Relaxed structures from a DFT study of P on Co's site in CoSi2 (Fm-3m)

They can include metastable forms and reference structures, such as a clean host or a free molecule. Learned potentials proposed many of the starting structures, and made any amorphous part.

A periodic cell (Co31PSi64), relaxed in PBEsol:
96
Lattice="0 -10.6246 0 -10.6246 0 0 0 0 -10.6246" pbc="T T T"
Co -0.002 -10.61 -10.608
Co -7.987 -7.97 -10.608
Co -2.641 -7.971 -10.609
Co -0.002 -5.332 -10.608
Si -9.209 -9.388 -9.387
Si -1.419 -9.388 -9.387
Si -9.209 -6.553 -9.387
Si -1.42 -6.553 -9.387
Si -6.616 -9.302 -9.301
Si -4.012 -9.302 -9.301
Si -6.616 -6.639 -9.301
Si -4.012 -6.639 -9.301
Si -9.295 -3.96 -9.301
Si -6.642 -3.986 -9.299
Si -3.986 -3.986 -9.299
Si -1.334 -3.96 -9.301
Si -9.295 -1.356 -9.301
Si -1.334 -1.356 -9.301
Si -6.642 -1.33 -9.299
Si -3.986 -1.33 -9.299
Co -7.987 -10.61 -7.969
Co -2.641 -10.609 -7.969
Co -5.314 -7.97 -7.969
P -0.002 -7.97 -7.97
Co -7.987 -5.332 -7.969
Co -2.641 -5.331 -7.969
Co -5.314 -2.658 -7.969
Co -0.002 -2.658 -7.969
Si -9.209 -9.388 -6.552
Si -1.419 -9.388 -6.552
Si -6.616 -9.302 -6.637
Si -4.012 -9.302 -6.637
Si -9.209 -6.553 -6.551
Si -6.616 -6.639 -6.637
Si -4.012 -6.639 -6.637
Si -1.419 -6.553 -6.552
Si -9.294 -3.96 -6.637
Si -6.642 -3.986 -6.64
Si -3.986 -3.986 -6.64
Si -1.334 -3.96 -6.637
Si -9.295 -1.356 -6.638
Si -1.334 -1.356 -6.637
Si -6.642 -1.33 -6.64
Si -3.986 -1.33 -6.64
Co -0.002 -10.609 -5.33
Co -7.987 -7.971 -5.33
Co -2.641 -7.97 -5.33
Co -5.314 -5.312 -5.311
Co -0.002 -5.332 -5.33
Co -7.968 -2.658 -5.311
Co -2.66 -2.658 -5.311
Co -5.314 -0.004 -5.311
Si -9.294 -9.302 -3.959
Si -6.642 -9.3 -3.985
Si -3.986 -9.3 -3.985
Si -1.334 -9.302 -3.959
Si -9.294 -6.639 -3.959
Si -6.642 -6.641 -3.985
Si -3.986 -6.641 -3.985
Si -1.334 -6.639 -3.959
Si -9.297 -3.986 -3.985
Si -6.638 -3.983 -3.981
Si -3.99 -3.983 -3.981
Si -1.331 -3.986 -3.985
Si -9.297 -1.33 -3.985
Si -6.638 -1.334 -3.981
Si -3.99 -1.334 -3.981
Si -1.331 -1.33 -3.985
Co -5.314 -7.971 -2.657
Co -0.002 -7.971 -2.657
Co -7.968 -5.313 -2.657
Co -2.66 -5.312 -2.657
Co -5.314 -2.658 -2.657
Co -0.002 -2.658 -2.657
Co -7.968 -0.004 -2.657
Co -2.66 -0.004 -2.657
Si -9.295 -9.302 -1.355
Si -1.334 -9.302 -1.355
Si -9.295 -6.639 -1.355
Si -1.334 -6.639 -1.355
Si -6.642 -9.3 -1.329
Si -3.986 -9.3 -1.329
Si -6.642 -6.641 -1.329
Si -3.986 -6.641 -1.329
Si -9.297 -3.986 -1.329
Si -6.638 -3.983 -1.333
Si -3.99 -3.983 -1.333
Si -1.331 -3.986 -1.329
Si -9.297 -1.331 -1.329
Si -6.638 -1.334 -1.333
Si -3.99 -1.334 -1.333
Si -1.331 -1.33 -1.329
Co -5.314 -5.312 -0.003
Co -7.968 -2.658 -0.003
Co -2.66 -2.658 -0.003
Co -5.314 -0.004 -0.003
